Relaxed structures from a DFT study of the aqueous equilibrium [TiO(OH)4]²⁻ + C2H2O4 ⇌ [TiO(C2O4)(OH)2]²⁻ + 2 H2O; ligand, in any protonation state: oxalate

They can include metastable forms and fragments. Learned potentials proposed many of the starting structures.

A dissolved species (2 C, 2 H, 7 O and 1 Ti atoms, charge -2, singlet), relaxed in B3LYP-D4 in a continuum of water:
12
pbc="F F F"
Ti 0.608 -0.6 -0.58
O -0.475 -0.476 1.241
C -0.968 0.645 1.615
O -1.582 0.863 2.662
C -0.721 1.786 0.58
O -0.07 1.389 -0.451
O -1.135 2.93 0.785
O 0.577 -0.406 -2.47
O 2.194 -0.526 -0.066
O 0.055 -2.436 -0.599
H 1.401 -0.233 -2.946
H 0.116 -2.936 0.228

A dissolved species (2 C, 4 H, 8 O and 1 Ti atoms, charge -2, singlet), relaxed in B3LYP-D4 in a continuum of water:
15
pbc="F F F"
Ti -0.881 -0.229 -0.337
O 0.233 0.999 0.991
C 1.487 0.806 1.142
O 2.235 1.446 1.891
C 2.054 -0.363 0.268
O 1.174 -0.942 -0.448
O 3.259 -0.641 0.321
O -1.101 -1.323 1.221
O -2.58 0.56 -0.055
O -0.393 1.118 -1.621
O -1.283 -1.554 -1.583
H -0.832 -0.97 2.081
H -2.778 1.294 -0.656
H -0.005 1.943 -1.299
H -0.589 -2.143 -1.915

A dissolved species (2 C, 2 H, 7 O and 1 Ti atoms, charge -2, singlet), relaxed in B3LYP-D4 in a continuum of water:
12
pbc="F F F"
Ti 0.014 1.089 -0.213
O -0.607 -0.359 1.201
C -0.078 -1.524 1.193
O -0.324 -2.447 1.973
C 0.967 -1.701 0.047
O 1.101 -0.645 -0.67
O 1.568 -2.766 -0.105
O -1.797 1.712 -0.167
O 0.969 2.065 0.75
O 0.376 1.674 -1.99
H -2.232 1.779 0.695
H 0.043 1.123 -2.715

A dissolved species (2 C, 4 H, 8 O and 1 Ti atoms, charge -2, singlet), relaxed in B3LYP-D4 in a continuum of water:
15
pbc="F F F"
Ti 0.384 0.598 -0.921
O -0.766 0.454 1.092
C -0.284 -0.337 1.96
O -0.707 -0.526 3.112
C 0.975 -1.134 1.469
O 1.341 -0.857 0.273
O 1.528 -1.948 2.217
O 1.129 0.21 -2.372
O 1.42 2.019 -0.207
O -1.172 1.547 -1.521
O -1.038 -1.401 -1.205
H 2.226 2.277 -0.679
H -1.774 1.817 -0.811
H -1.626 -1.258 -1.964
H -1.636 -1.463 -0.443

A dissolved species (2 C, 2 H, 7 O and 1 Ti atoms, charge -2, singlet), relaxed in B3LYP-D4 in a continuum of water:
12
pbc="F F F"
Ti -0.806 -0.499 -0.416
O 0.225 1.354 -0.331
C 1.37 1.421 0.238
O 2.093 2.418 0.316
C 1.81 0.062 0.868
O 0.945 -0.868 0.693
O 2.886 -0.044 1.46
O -1.628 -1.912 0.553
O -0.44 -1.047 -1.95
O -2.395 0.571 -0.508
H -1.665 -2.8 0.169
H -2.394 1.344 -1.091

A dissolved species (2 C, 2 H, 7 O and 1 Ti atoms, charge -2, singlet), relaxed in B3LYP-D4 in a continuum of water:
12
pbc="F F F"
Ti -0.259 -0.15 -0.978
O 0.413 -1.238 0.702
C 1.016 -0.634 1.657
O 1.474 -1.151 2.678
C 1.13 0.904 1.415
O 0.596 1.271 0.308
O 1.683 1.637 2.237
O -1.235 1.289 -1.773
O 0.867 -0.514 -2.156
O -1.661 -1.458 -1.001
H -1.941 1.68 -1.236
H -2.083 -1.635 -1.854

A dissolved species with 12 outer waters (2 C, 26 H, 19 O and 1 Ti atoms, charge -2, singlet), relaxed in B3LYP-D4 in a continuum of water:
48
pbc="F F F"
Ti 0.087 -0.155 0.449
O -0.427 -0.297 2.456
C -0.55 0.757 3.174
O -0.784 0.79 4.384
C -0.37 2.069 2.355
O -0.146 1.841 1.116
O -0.442 3.178 2.89
O -0.546 0.531 -1.233
O 1.774 -0.261 0.39
O -0.552 -1.9 0.18
H -0.278 1.447 -1.444
H -1.532 -2.026 0.191
O 0.522 -3.234 -1.861
H 0.079 -2.819 -1.066
H 0.19 -4.142 -1.915
O -0.034 -0.991 -3.413
H 0.137 -1.871 -3.006
H -0.216 -0.41 -2.625
O 3.013 -2.099 -1.269
H 2.242 -2.662 -1.497
H 2.634 -1.453 -0.626
O 0.648 3.211 -1.231
H 0.386 2.998 -0.314
H 1.487 2.704 -1.353
O -0.767 3.872 5.568
H -0.659 3.565 4.64
H -0.668 4.834 5.518
O -3.173 -0.005 -1.753
H -2.238 0.255 -1.548
H -3.109 -0.408 -2.648
O 2.883 1.572 -1.412
H 2.846 1.014 -2.223
H 2.546 0.963 -0.716
O 3.023 1.262 2.355
H 2.572 0.727 1.661
H 2.588 2.126 2.31
O 2.729 -0.363 -3.446
H 1.764 -0.504 -3.574
H 2.949 -1.018 -2.741
O -3.316 -2.009 0.079
H -3.681 -2.804 -0.337
H -3.353 -1.307 -0.624
O -2.641 -1.218 -4.229
H -2.787 -0.651 -5.001
H -1.672 -1.144 -4.035
O -1.056 -1.682 5.639
H -0.957 -0.805 5.202
H -1.145 -1.477 6.581

A dissolved species with 12 outer waters (2 C, 26 H, 19 O and 1 Ti atoms, charge -2, singlet), relaxed in B3LYP-D4 in a continuum of water:
48
pbc="F F F"
Ti -0.876 0.81 -0.579
O -2.027 1.614 0.964
C -2.097 2.882 1.116
O -2.517 3.465 2.118
C -1.555 3.656 -0.123
O -1.043 2.877 -0.999
O -1.633 4.886 -0.2
O -0.792 0.498 -2.424
O 0.696 0.782 0.066
O -1.717 -0.827 -0.089
H -0.054 0.907 -2.939
H -1.754 -0.974 0.879
O 2.454 -5.854 0.554
H 2.449 -6.349 -0.279
H 2.063 -4.975 0.323
O 1.248 -1.269 1.804
H 1.105 -0.516 1.181
H 1.311 -2.056 1.212
O 2.791 0.506 -1.543
H 3.594 0.878 -1.149
H 2.058 0.648 -0.878
O -0.171 -2.055 -3.267
H -0.437 -1.145 -2.985
H -0.585 -2.63 -2.587
O 1.067 2.289 2.403
H 0.937 1.779 1.574
H 0.309 2.027 2.969
O -2.733 6.736 1.545
H -3.004 6.287 2.36
H -2.361 6.015 0.986
O 1.448 1.539 -3.703
H 1.675 1.023 -4.491
H 2.05 1.204 -2.995
O -1.196 -3.265 -0.969
H -1.458 -2.357 -0.634
H -1.954 -3.847 -0.811
O 2.406 -2.165 -2.235
H 2.621 -1.237 -1.989
H 1.524 -2.106 -2.676
O 1.381 -3.387 0.003
H 0.439 -3.458 -0.281
H 1.827 -2.962 -0.775
O -1.198 1.493 3.968
H -1.82 2.069 3.485
H -1.303 0.604 3.557
O -1.285 -1.04 2.746
H -1.542 -1.792 3.299
H -0.338 -1.209 2.487

A dissolved species with 12 outer waters (2 C, 28 H, 20 O and 1 Ti atoms, charge -2, singlet), relaxed in B3LYP-D4 in a continuum of water:
51
pbc="F F F"
Ti 0.435 -0.484 -0.019
O 0.458 1.179 1.383
C 1.404 1.235 2.225
O 1.575 2.109 3.093
C 2.42 0.06 2.105
O 2.128 -0.78 1.19
O 3.402 0.003 2.856
O -0.642 -1.356 1.28
O -1.247 0.14 -0.824
O 1.36 0.746 -1.146
O 0.864 -1.986 -0.994
H -1.568 -1.111 1.487
H -1.075 0.63 -1.642
H 1.234 1.714 -1.011
H 1.351 -2.021 -1.859
O 5.106 -2.148 2.482
H 4.495 -1.386 2.623
H 5.705 -2.127 3.242
O -1.29 -3.55 -1.699
H -0.518 -3.03 -1.365
H -2.06 -2.975 -1.489
O -3.427 -0.761 1.712
H -3.318 0.19 1.503
H -3.555 -1.166 0.827
O -2.794 1.791 0.602
H -3.561 1.986 0.042
H -2.212 1.197 0.047
O -0.479 -3.349 -4.304
H -1.048 -2.716 -4.768
H -0.866 -3.424 -3.393
O 0.351 -1.625 3.799
H 0 -1.537 2.874
H -0.424 -1.855 4.332
O 1.94 -2.201 -3.489
H 1.928 -1.24 -3.712
H 1.111 -2.572 -3.872
O -1.221 4.096 0.639
H -0.874 4.158 1.561
H -1.798 3.298 0.642
O 1.919 0.54 -3.738
H 1.689 0.639 -2.768
H 1.148 0.88 -4.215
O -3.217 -1.65 -0.966
H -3.876 -1.38 -1.622
H -2.506 -0.946 -0.992
O -0.144 4.211 3.182
H 0.459 3.422 3.168
H -0.805 4.008 3.86
O 0.993 3.496 -0.843
H 0.875 3.93 -1.701
H 0.174 3.717 -0.327

A dissolved species with 12 outer waters (2 C, 28 H, 20 O and 1 Ti atoms, charge -2, singlet), relaxed in B3LYP-D4 in a continuum of water:
51
pbc="F F F"
Ti 0.05 -0.399 0.428
O 1.272 0.464 1.914
C 2.511 0.17 1.956
O 3.365 0.733 2.654
C 2.897 -0.999 0.999
O 1.921 -1.418 0.305
O 4.059 -1.433 0.954
O -0.443 -1.658 1.79
O -1.446 0.675 0.803
O 0.861 0.981 -0.721
O -0.465 -1.404 -1.052
H -1.261 -2.17 1.607
H -1.478 1.606 0.492
H 1.141 1.821 -0.298
H 0.235 -1.826 -1.608
O 2.288 3.298 2.998
H 2.713 2.409 2.975
H 3.015 3.921 3.147
O -2.514 -0.43 -2.481
H -2.683 -0.966 -3.269
H -1.739 -0.859 -2.022
O -5.998 0.957 0.511
H -5.176 0.442 0.317
H -6.02 1.647 -0.168
O 1.604 -2.345 -2.691
H 1.876 -1.408 -2.845
H 2.349 -2.716 -2.169
O -3.729 -0.521 0.036
H -2.933 -0.041 0.394
H -3.53 -0.563 -0.926
O 3.872 -3.273 -1.213
H 4.686 -3.207 -1.735
H 4 -2.649 -0.462
O -0.959 1.955 -2.483
H -1.592 1.216 -2.604
H -0.257 1.562 -1.897
O 1.292 3.562 0.382
H 1.561 3.493 1.326
H 0.316 3.631 0.372
O 2.331 0.314 -2.825
H 1.794 0.602 -2.029
H 1.962 0.811 -3.569
O -2.884 -2.935 1.091
H -3.457 -3.159 1.839
H -3.275 -2.111 0.708
O -1.485 3.314 -0.177
H -1.437 2.96 -1.101
H -2.288 3.853 -0.133
O 1.362 -2.823 3.384
H 1.043 -2.692 4.288
H 0.672 -2.392 2.807
